Relaxed surfaces of ScPt9In4 (P63/mmc)

Miller indices refer to the conventional cell with roughly a = 5.6 Å, c = 18.3 Å. A slab's termination, or an adsorbate's site, needn't be the most stable one. Unless it was free, the lattice is the bulk crystal's, which may come from another functional.

A (0001) slab (8 In, 18 Pt and 2 Sc atoms), relaxed in r2SCAN with the first 14 atoms held:
28
Lattice="5.6185 0 0 -2.8092 4.8658 0 0 0 31.0392" pbc="T T F"
Sc 0 0 12.043
Pt 2.809 0 12.043
Pt -1.405 2.433 12.043
Pt 1.405 2.433 12.043
Pt 0 1.623 14.404
In 2.809 1.622 14.379
Pt -1.404 4.054 14.404
Pt 1.404 4.054 14.404
In 0 0 16.636
In 0 3.244 16.636
Pt 0 1.623 18.868
In 2.809 1.622 18.892
Pt -1.404 4.054 18.868
Pt 1.404 4.054 18.868
In 0 0 7.42
In 2.809 1.622 7.439
Pt 1.409 0.814 9.688
Pt 4.209 0.814 9.688
In 0 3.244 9.703
Pt 2.809 3.238 9.688
Sc 0 0 21.238
Pt -1.39 2.441 21.224
Pt 1.39 2.441 21.224
Pt 0 4.849 21.224
Pt 1.393 0.804 23.468
Pt 4.225 0.804 23.468
Pt 2.809 3.257 23.468
In 0 3.244 23.749

A (10-10) slab (24 In, 54 Pt and 6 Sc atoms), relaxed in r2SCAN with the first 33 atoms held:
84
Lattice="5.6185 0 0 0 18.3712 0 0 0 29.4973" pbc="T T F"
In 2.809 4.593 12.316
Pt 0 11.546 12.314
In 2.809 11.522 12.316
Pt 0 16.01 12.314
In 2.809 16.035 12.316
Pt 1.406 2.361 13.126
Pt 4.213 2.361 13.126
Pt 1.406 6.825 13.126
Pt 4.213 6.825 13.126
Sc 0 0 13.938
Pt 2.809 0 13.938
In 0 4.593 13.938
Sc 0 9.186 13.938
Pt 2.809 9.186 13.938
In 0 13.778 13.938
Pt 1.406 11.546 14.749
Pt 4.213 11.546 14.749
Pt 1.406 16.01 14.749
Pt 4.213 16.01 14.749
In 2.809 2.336 15.56
Pt 0 2.361 15.561
Pt 0 6.825 15.561
In 2.809 6.849 15.56
In 2.809 13.778 15.56
Pt 1.405 0 16.371
Pt 4.214 0 16.371
Pt 1.405 9.186 16.371
Pt 4.214 9.186 16.371
In 0 4.593 17.182
In 0 11.522 17.182
Pt 2.809 11.546 17.18
In 0 16.035 17.182
Pt 2.809 16.01 17.18
In 0 4.593 7.494
Pt 1.353 2.335 8.377
Pt 4.265 2.335 8.377
Pt 1.353 6.85 8.377
Pt 4.265 6.85 8.377
In 2.809 4.593 8.936
Pt 0 0.008 9.091
Sc 2.809 0.018 9.069
Pt 0 9.178 9.091
Sc 2.809 9.168 9.069
In 2.809 13.778 9.159
Pt 1.428 11.512 9.891
Pt 4.191 11.512 9.891
Pt 1.428 16.044 9.891
Pt 4.191 16.044 9.891
In 0 13.778 10.549
Pt 2.809 2.381 10.704
Pt 2.809 6.805 10.704
In 0 2.339 10.756
In 0 6.846 10.756
Pt 1.415 9.194 11.513
Pt 4.203 9.194 11.513
Pt 1.415 18.363 11.513
Pt 4.203 18.363 11.513
Pt 1.401 2.401 17.973
Pt 4.217 2.401 17.973
Pt 1.401 6.785 17.973
Pt 4.217 6.785 17.973
Pt 0 0.003 18.78
Pt 0 9.183 18.78
Sc 2.809 9.207 18.823
In 2.809 13.778 18.817
Sc 2.809 18.35 18.823
In 2.809 4.593 18.985
Pt 1.403 11.607 19.583
Pt 4.216 11.607 19.583
Pt 1.403 15.95 19.583
Pt 4.216 15.95 19.583
Pt 2.809 2.222 20.352
Pt 2.809 6.963 20.352
In 0 2.323 20.455
In 0 6.862 20.455
In 0 13.778 20.778
Pt 1.415 0.064 21.187
Pt 4.204 0.064 21.187
Pt 1.415 9.122 21.187
Pt 4.204 9.122 21.187
Pt 0 11.347 21.892
Pt 0 16.21 21.892
In 2.809 11.334 22.062
In 2.809 16.223 22.062

A (10-11) slab (24 In, 54 Pt and 6 Sc atoms), relaxed in r2SCAN with the first 33 atoms held:
84
Lattice="5.6185 0 0 2.8092 19.0046 0 0 0 29.4351" pbc="T T F"
Pt 2.809 4.936 12.154
In 5.618 4.96 12.159
In 2.809 12.073 12.365
Pt 4.215 9.708 12.578
Pt 7.022 9.708 12.578
In 2.809 2.363 13.149
Pt 1.406 -0.002 13.361
Pt 4.213 -0.002 13.361
Pt 1.405 7.011 13.541
Pt 4.214 7.011 13.541
Sc 2.809 16.513 13.541
Pt 5.618 16.513 13.541
Pt 4.215 14.023 13.721
Pt 7.022 14.023 13.721
In 5.618 11.658 13.933
Pt 1.406 4.314 14.504
Pt 4.213 4.314 14.504
In 5.618 1.948 14.717
In 2.809 9.062 14.923
Pt 5.618 9.086 14.928
Pt 2.809 18.38 15.714
In 5.618 18.356 15.707
Pt 2.809 6.388 15.893
Sc 5.618 6.388 15.893
Pt 4.214 15.89 15.893
Pt 7.023 15.89 15.893
In 2.809 13.424 16.078
Pt 5.618 13.401 16.071
In 2.809 3.714 16.862
Pt 5.618 3.69 16.857
In 5.618 10.828 17.068
Pt 1.406 8.462 17.281
Pt 4.213 8.462 17.281
In 2.809 6.388 7.542
Pt 5.619 6.274 7.698
In 5.617 3.561 8.152
Pt 1.354 1.225 8.74
Pt 4.263 1.225 8.74
Pt 2.809 17.812 8.83
Sc 5.618 17.843 8.829
Pt 1.424 8.342 8.92
Pt 4.195 8.342 8.921
Pt 4.225 15.402 9.12
Pt 7.012 15.402 9.12
In 2.809 12.957 9.178
Pt 1.4 5.484 9.835
Pt 4.219 5.484 9.835
In 2.809 3.194 9.924
In 5.619 10.343 10.175
Pt 2.809 10.428 10.162
Pt 2.809 0.653 11.019
In 5.618 0.612 11.051
Sc 2.809 7.631 11.139
Pt 5.618 7.637 11.205
Pt 4.226 17.169 11.214
Pt 7.011 17.169 11.214
In 5.619 14.64 11.376
Pt 2.809 14.659 11.396
In 5.619 1.144 17.926
Pt 4.205 17.815 18.073
Pt 7.032 17.816 18.073
Pt 1.411 5.747 18.217
Pt 4.209 5.747 18.217
Pt 2.809 15.281 18.205
Sc 5.618 15.27 18.257
Pt 4.217 12.767 18.403
Pt 7.02 12.767 18.402
In 2.809 10.427 18.617
Pt 1.437 3.078 19.213
Pt 4.182 3.078 19.213
In 2.809 0.733 19.543
In 5.619 7.814 19.569
Pt 2.81 7.863 19.577
Pt 5.618 16.989 20.312
In 2.808 16.994 20.449
Pt 4.21 14.605 20.53
Pt 7.024 14.605 20.529
Sc 2.811 5.143 20.569
Pt 5.62 5.099 20.555
Pt 2.81 12.063 20.764
In 5.618 12.246 20.863
In 2.809 9.579 21.747
Pt 1.402 7.106 21.794
Pt 4.218 7.106 21.794

A (10-12) slab (24 In, 54 Pt and 6 Sc atoms), relaxed in r2SCAN with the first 36 atoms held:
84
Lattice="5.6185 0 0 0 20.7895 0 0 0 27.47" pbc="T T F"
In 0 8.663 11.41
Pt 2.809 8.685 11.42
Pt 1.406 13.768 11.362
Pt 4.213 13.768 11.362
Pt 0 5.839 11.75
Sc 2.809 5.839 11.75
Sc 0 16.234 11.75
Pt 2.809 16.234 11.75
In 0 3.016 12.089
Pt 2.809 2.993 12.079
Pt 1.406 18.7 12.138
Pt 4.213 18.7 12.138
In 2.809 0.262 12.466
Pt 2.809 12.63 13.51
In 0 12.651 13.523
Pt 1.404 7.546 13.572
Pt 4.215 7.546 13.572
Pt 1.405 4.701 13.9
Pt 4.214 4.701 13.9
In 2.809 9.898 13.9
Pt 1.405 15.095 13.9
Pt 4.214 15.095 13.9
In 0 20.293 13.9
Pt 1.406 1.856 14.227
Pt 4.213 1.856 14.227
In 2.809 17.54 14.277
Pt 0 17.561 14.289
In 0 9.139 15.333
Pt 0 6.408 15.72
In 2.809 6.386 15.71
Pt 1.404 11.49 15.662
Pt 4.215 11.49 15.662
Sc 0 3.562 16.05
Pt 2.809 3.562 16.05
Pt 0 13.957 16.05
Sc 2.809 13.957 16.05
Sc 0 8.143 7.624
Pt 2.809 8.229 7.648
Pt 0 18.695 7.62
Sc 2.809 18.703 7.568
In 2.809 5.449 7.704
In 0 2.618 7.903
Pt 0 5.353 7.905
Pt 1.356 0.242 7.964
Pt 4.262 0.242 7.964
In 2.809 14.983 9.2
Pt 1.358 9.867 9.302
Pt 4.26 9.867 9.302
Pt 0 14.994 9.315
In 0 12.212 9.513
Pt 1.416 17.335 9.506
Pt 4.203 17.335 9.506
In 2.809 1.833 9.563
Pt 1.399 6.985 9.63
Pt 4.22 6.985 9.63
Pt 1.408 4.112 9.92
Pt 4.211 4.112 9.92
Pt 2.809 19.83 10.006
In 0 19.856 10.086
In 2.809 11.445 10.989
In 2.809 0.747 16.329
Pt 0 0.755 16.375
Pt 1.399 16.465 16.438
Pt 4.22 16.465 16.438
In 0 18.765 16.807
Pt 1.4 5.273 17.839
Pt 4.219 5.273 17.839
Pt 0 10.417 17.85
In 2.809 10.556 17.914
In 0 7.566 18.148
Pt 1.389 2.355 18.187
Pt 4.229 2.355 18.187
Pt 1.396 12.884 18.172
Pt 4.222 12.884 18.172
In 2.809 17.998 18.323
Pt 1.452 20.348 18.36
Pt 4.167 20.348 18.36
Pt 2.809 15.209 18.467
In 0 15.234 18.596
Pt 1.439 9.082 19.714
Pt 4.18 9.082 19.714
Pt 2.809 4.077 19.798
In 2.809 6.767 19.865
In 0 3.96 19.952
